Relaxed structures: GaAs/In0.625Al0.25Ga0.125As0.3125P0.6875 on GaAs(001)

Each layer is strained to the substrate's lattice, and an alloy is one quasirandom cell.

Bulk In0.625Al0.25Ga0.125As0.3125P0.6875, strained in its (001) plane (4 Al, 5 As, 2 Ga, 10 In and 11 P atoms), relaxed in r2SCAN+rVV10:
32
Lattice="7.9917 0 0 0 7.9917 0 0 0 11.8358" pbc="T T T"
In 0.049 3.99 0.808
Al 3.945 4.016 0.755
In 3.989 7.965 0.797
In 0.007 0.006 0.851
As 5.87 4.082 2.242
P 2.124 4.082 2.25
P 2.016 7.907 2.366
P 5.977 7.911 2.367
In 2.042 2.033 3.737
Ga 2.072 5.962 3.698
Al 5.915 6.001 3.745
In 5.954 2 3.795
As 0.015 5.895 5.054
P 0.023 2.097 5.229
P 3.975 5.996 5.168
P 3.973 1.992 5.341
Ga 0.053 3.993 6.594
Al 3.952 4.017 6.557
In 0.047 7.989 6.618
Al 3.945 7.967 6.57
P 2.016 3.99 7.932
As 5.985 3.988 7.926
P 2.125 0.007 8.044
As 5.869 0.009 8.045
In 2.074 5.964 9.506
In 2.037 2.028 9.564
In 5.916 5.953 9.595
In 5.957 2.039 9.656
P 0.027 1.986 11.113
As 0.024 6.008 11.054
P 3.965 2.096 11.222
P 3.964 5.889 11.175

A superlattice of the two layers (6 Al, 31 As, 27 Ga, 15 In and 17 P atoms), relaxed in r2SCAN:
96
Lattice="7.9917 0 0 0 7.9917 0 0 0 34.706" pbc="T T T"
Ga 0.012 0.002 0.708
Ga 0.004 3.993 0.72
Ga 3.998 4.035 0.706
Ga 3.989 7.955 0.706
As 2.003 4.015 2.129
As 5.993 4.015 2.127
As 2 7.974 2.131
As 5.996 7.973 2.115
Ga 2.005 1.999 3.524
Ga 5.989 1.997 3.519
Ga 5.999 5.996 3.549
Ga 1.995 5.993 3.555
As 0 1.997 4.936
As 3.998 1.997 4.948
As -0.001 5.994 4.964
As 3.998 5.994 4.959
Ga 0 0.005 6.364
Ga 3.997 0.001 6.367
Ga -0.001 3.99 6.364
Ga 3.997 3.994 6.368
As 1.997 0.001 7.78
As 5.995 0.001 7.781
As 1.996 3.994 7.782
As 5.996 3.994 7.782
Ga 1.996 1.996 9.194
Ga 5.995 1.997 9.194
Ga 1.995 5.995 9.197
Ga 5.996 5.994 9.196
As 3.996 1.998 10.6
As 7.99 1.993 10.61
As 3.996 5.993 10.609
As 7.99 5.998 10.62
Ga 3.997 0.006 12.017
Ga 7.987 0.006 12.043
Ga 3.993 3.989 12.018
Ga 7.991 3.989 12.022
As 2.012 0.012 13.439
As 1.997 3.983 13.431
As 5.99 3.983 13.429
As 5.975 0.012 13.454
Ga 2.011 5.992 14.825
Ga 5.973 5.981 14.834
Ga 2.008 1.999 14.874
Ga 5.975 2.01 14.883
As 0 6.006 16.182
As 0.001 1.979 16.266
As 3.985 2.076 16.326
As 3.988 5.914 16.258
In 0.036 4.033 17.84
Al 3.952 4.028 17.791
In 7.985 7.945 17.891
In 4 7.96 17.86
P 2.121 4.094 19.274
As 5.866 4.093 19.286
P 2.009 7.897 19.403
P 5.981 7.9 19.43
Ga 2.076 5.963 20.748
In 2.034 2.035 20.763
In 5.96 2.004 20.836
Al 5.911 5.999 20.806
As 0.017 5.892 22.103
P 3.973 5.994 22.221
P 0.026 2.098 22.273
P 3.968 1.993 22.371
Ga 0.055 3.991 23.643
Al 3.95 4.012 23.601
Al 3.944 7.972 23.613
In 0.044 7.988 23.666
P 2.019 3.989 24.977
As 5.983 3.987 24.97
P 2.126 0.008 25.088
As 5.865 0.011 25.093
In 2.077 5.962 26.549
In 2.04 2.029 26.609
In 5.912 5.95 26.642
In 5.956 2.044 26.705
As 0.027 6.005 28.094
P 0.03 1.989 28.154
P 3.961 5.88 28.227
P 3.962 2.105 28.273
In 0.014 0.006 29.721
In 0.055 3.99 29.688
Al 3.94 4.016 29.66
In 3.985 7.967 29.668
As 5.885 4.081 31.13
P 2.112 4.08 31.16
P 2.019 7.912 31.243
P 5.978 7.912 31.22
In 2.029 2.02 32.642
Ga 2.064 5.979 32.591
Al 5.935 6.018 32.608
In 5.975 1.986 32.666
As 0.007 5.984 33.969
P 3.996 5.997 34.008
P 0.012 2.006 34.155
P 3.994 1.998 34.203
